Relaxed surfaces of LaIr3 (R-3m)

Miller indices refer to the conventional cell with roughly a = 5.3 Å, c = 26.3 Å. A slab's termination, or an adsorbate's site, needn't be the most stable one. Unless it was free, the lattice is the bulk crystal's, which may come from another functional.

A (0001) slab (18 Ir and 6 La atoms), relaxed in RPBE with the first 6 atoms held:
24
Lattice="5.4434 0 0 0 9.4283 0 0 0 24.5842" pbc="T T F"
Ir 0 3.143 12.24
Ir 2.722 7.857 12.24
Ir 0 0 12.344
La 2.722 1.571 12.292
Ir 2.722 4.714 12.344
La 0 6.286 12.292
Ir 0 9.41 7.985
La 2.722 1.522 8.485
La 0 6.317 8.581
Ir 0 1.582 10.119
Ir 1.361 8.634 10.139
Ir 4.082 8.634 10.139
Ir 1.377 3.939 10.156
Ir 4.066 3.939 10.156
Ir 2.722 6.27 10.16
Ir 1.361 3.937 14.446
Ir 4.082 3.937 14.446
Ir 2.722 6.301 14.424
Ir 1.377 8.632 14.428
Ir 4.066 8.632 14.428
Ir 0 1.561 14.465
La 0 6.254 16.003
La 2.722 1.621 16.099
Ir 0 3.161 16.599

A (0001) slab with N added as an adsorbate (36 Ir, 12 La and 1 N atoms), relaxed in RPBE with the first 30 atoms held:
49
Lattice="5.4434 9.4283 0 -5.4434 9.4283 0 0 0 24.5842" pbc="T T F"
Ir 0 9.41 6.735
Ir 0 18.838 6.735
La -2.722 10.95 7.235
La 2.722 10.95 7.235
La 0 6.317 7.331
La 0 15.745 7.331
Ir 0 1.582 8.869
Ir -1.377 3.939 8.906
Ir 1.377 3.939 8.906
Ir -2.722 6.27 8.91
Ir 2.722 6.27 8.91
Ir -4.082 8.634 8.889
Ir -1.361 8.634 8.889
Ir 1.361 8.634 8.889
Ir 4.082 8.634 8.889
Ir 0 11.01 8.869
Ir -1.377 13.368 8.906
Ir 1.377 13.368 8.906
Ir 0 3.143 10.99
La 0 6.286 11.042
Ir -2.722 7.857 10.99
Ir 2.722 7.857 10.99
La -2.722 11 11.042
La 2.722 11 11.042
Ir 0 12.571 10.99
La 0 15.714 11.042
Ir 0 0 11.094
Ir -2.722 4.714 11.094
Ir 2.722 4.714 11.094
Ir 0 9.428 11.094
Ir 0 1.558 13.225
Ir -1.356 3.946 13.202
Ir 1.356 3.947 13.203
Ir -2.712 6.304 13.176
Ir 2.713 6.304 13.176
Ir -4.063 8.641 13.181
Ir -1.376 8.638 13.179
Ir 1.376 8.638 13.179
Ir 4.063 8.64 13.182
Ir 0.002 10.993 13.212
Ir -1.363 13.369 13.201
Ir 1.364 13.369 13.203
La 0.001 15.714 14.749
La 0.001 6.289 14.757
La -2.702 11.034 14.859
La 2.701 11.032 14.859
Ir -0.005 12.598 15.34
Ir -0.004 3.144 15.388
N -0.008 3.141 17.091

A (0001) slab with N added as an adsorbate (36 Ir, 12 La and 1 N atoms), relaxed in RPBE with the first 30 atoms held:
49
Lattice="5.4434 9.4283 0 -5.4434 9.4283 0 0 0 24.5842" pbc="T T F"
Ir 0 9.41 6.735
Ir 0 18.838 6.735
La -2.722 10.95 7.235
La 2.722 10.95 7.235
La 0 6.317 7.331
La 0 15.745 7.331
Ir 0 1.582 8.869
Ir -1.377 3.939 8.906
Ir 1.377 3.939 8.906
Ir -2.722 6.27 8.91
Ir 2.722 6.27 8.91
Ir -4.082 8.634 8.889
Ir -1.361 8.634 8.889
Ir 1.361 8.634 8.889
Ir 4.082 8.634 8.889
Ir 0 11.01 8.869
Ir -1.377 13.368 8.906
Ir 1.377 13.368 8.906
Ir 0 3.143 10.99
La 0 6.286 11.042
Ir -2.722 7.857 10.99
Ir 2.722 7.857 10.99
La -2.722 11 11.042
La 2.722 11 11.042
Ir 0 12.571 10.99
La 0 15.714 11.042
Ir 0 0 11.094
Ir -2.722 4.714 11.094
Ir 2.722 4.714 11.094
Ir 0 9.428 11.094
Ir 1.331 3.952 13.114
Ir -1.331 13.38 13.114
Ir -1.357 3.9 13.219
Ir -2.722 6.26 13.198
Ir 2.722 6.336 13.168
Ir -4.105 8.544 13.165
Ir -1.339 8.544 13.165
Ir 1.386 8.664 13.188
Ir 4.058 8.664 13.188
Ir 1.357 13.329 13.219
Ir 0.024 1.571 13.254
Ir -0.024 10.999 13.254
La 0.049 6.246 14.748
La -0.049 15.674 14.748
La 2.722 11.069 14.759
La -2.722 10.41 14.953
Ir 1.076 3.304 15.505
Ir -1.076 12.732 15.505
N -2.722 12.852 16.344

A (0001) slab with O added as an adsorbate (36 Ir, 12 La and 1 O atoms), relaxed in RPBE with the first 30 atoms held:
49
Lattice="5.4434 9.4283 0 -5.4434 9.4283 0 0 0 24.5842" pbc="T T F"
Ir 0 9.41 6.735
Ir 0 18.838 6.735
La -2.722 10.95 7.235
La 2.722 10.95 7.235
La 0 6.317 7.331
La 0 15.745 7.331
Ir 0 1.582 8.869
Ir -1.377 3.939 8.906
Ir 1.377 3.939 8.906
Ir -2.722 6.27 8.91
Ir 2.722 6.27 8.91
Ir -4.082 8.634 8.889
Ir -1.361 8.634 8.889
Ir 1.361 8.634 8.889
Ir 4.082 8.634 8.889
Ir 0 11.01 8.869
Ir -1.377 13.368 8.906
Ir 1.377 13.368 8.906
Ir 0 3.143 10.99
La 0 6.286 11.042
Ir -2.722 7.857 10.99
Ir 2.722 7.857 10.99
La -2.722 11 11.042
La 2.722 11 11.042
Ir 0 12.571 10.99
La 0 15.714 11.042
Ir 0 0 11.094
Ir -2.722 4.714 11.094
Ir 2.722 4.714 11.094
Ir 0 9.428 11.094
Ir 0 1.581 13.225
Ir -1.345 3.933 13.21
Ir 1.345 3.933 13.21
Ir -2.711 6.301 13.175
Ir 2.711 6.301 13.175
Ir -4.064 8.645 13.181
Ir -1.377 8.638 13.175
Ir 1.377 8.638 13.175
Ir 4.064 8.645 13.181
Ir 0 10.99 13.218
Ir -1.367 13.368 13.205
Ir 1.367 13.368 13.205
La 0 15.716 14.745
La 0 6.254 14.754
La -2.749 11.051 14.856
La 2.749 11.051 14.856
Ir 0 12.577 15.33
Ir 0 3.149 15.408
O 0 3.112 17.181

A (0001) slab with O added as an adsorbate (36 Ir, 12 La and 1 O atoms), relaxed in RPBE with the first 30 atoms held:
49
Lattice="5.4434 9.4283 0 -5.4434 9.4283 0 0 0 24.5842" pbc="T T F"
Ir 0 9.41 6.735
Ir 0 18.838 6.735
La -2.722 10.95 7.235
La 2.722 10.95 7.235
La 0 6.317 7.331
La 0 15.745 7.331
Ir 0 1.582 8.869
Ir -1.377 3.939 8.906
Ir 1.377 3.939 8.906
Ir -2.722 6.27 8.91
Ir 2.722 6.27 8.91
Ir -4.082 8.634 8.889
Ir -1.361 8.634 8.889
Ir 1.361 8.634 8.889
Ir 4.082 8.634 8.889
Ir 0 11.01 8.869
Ir -1.377 13.368 8.906
Ir 1.377 13.368 8.906
Ir 0 3.143 10.99
La 0 6.286 11.042
Ir -2.722 7.857 10.99
Ir 2.722 7.857 10.99
La -2.722 11 11.042
La 2.722 11 11.042
Ir 0 12.571 10.99
La 0 15.714 11.042
Ir 0 0 11.094
Ir -2.722 4.714 11.094
Ir 2.722 4.714 11.094
Ir 0 9.428 11.094
Ir 0 1.565 13.229
Ir -1.371 3.94 13.208
Ir 1.371 3.94 13.208
Ir -2.722 6.311 13.173
Ir 2.722 6.311 13.173
Ir -1.376 8.648 13.184
Ir 1.377 8.648 13.184
Ir -4.051 8.668 13.172
Ir 4.051 8.668 13.172
Ir 0 11.012 13.211
Ir -1.354 13.346 13.187
Ir 1.354 13.346 13.187
La 0 6.289 14.744
La -2.641 11.053 14.852
La 2.641 11.053 14.852
La 0 15.782 14.895
Ir 0 3.144 15.321
Ir 0 12.828 15.365
O 0 14.146 16.676

A (0001) slab (36 Ir and 12 La atoms), relaxed in RPBE with the first 30 atoms held:
48
Lattice="5.4434 9.4283 0 -5.4434 9.4283 0 0 0 24.5842" pbc="T T F"
Ir 0 9.41 6.735
Ir 0 18.838 6.735
La -2.722 10.95 7.235
La 2.722 10.95 7.235
La 0 6.317 7.331
La 0 15.745 7.331
Ir 0 1.582 8.869
Ir -1.377 3.939 8.906
Ir 1.377 3.939 8.906
Ir -2.722 6.27 8.91
Ir 2.722 6.27 8.91
Ir -4.082 8.634 8.889
Ir -1.361 8.634 8.889
Ir 1.361 8.634 8.889
Ir 4.082 8.634 8.889
Ir 0 11.01 8.869
Ir -1.377 13.368 8.906
Ir 1.377 13.368 8.906
Ir 0 3.143 10.99
La 0 6.286 11.042
Ir -2.722 7.857 10.99
Ir 2.722 7.857 10.99
La -2.722 11 11.042
La 2.722 11 11.042
Ir 0 12.571 10.99
La 0 15.714 11.042
Ir 0 0 11.094
Ir -2.722 4.714 11.094
Ir 2.722 4.714 11.094
Ir 0 9.428 11.094
Ir 0 1.562 13.218
Ir -1.36 3.937 13.196
Ir 1.36 3.937 13.196
Ir -2.722 6.3 13.175
Ir 2.722 6.3 13.175
Ir -4.067 8.631 13.179
Ir -1.376 8.63 13.179
Ir 1.376 8.63 13.179
Ir 4.067 8.631 13.179
Ir 0 10.99 13.216
Ir -1.359 13.365 13.196
Ir 1.359 13.365 13.196
La 0 6.255 14.753
La -2.72 11.05 14.849
La 2.721 11.05 14.849
La 0 15.682 14.753
Ir 0 3.159 15.352
Ir 0 12.589 15.353
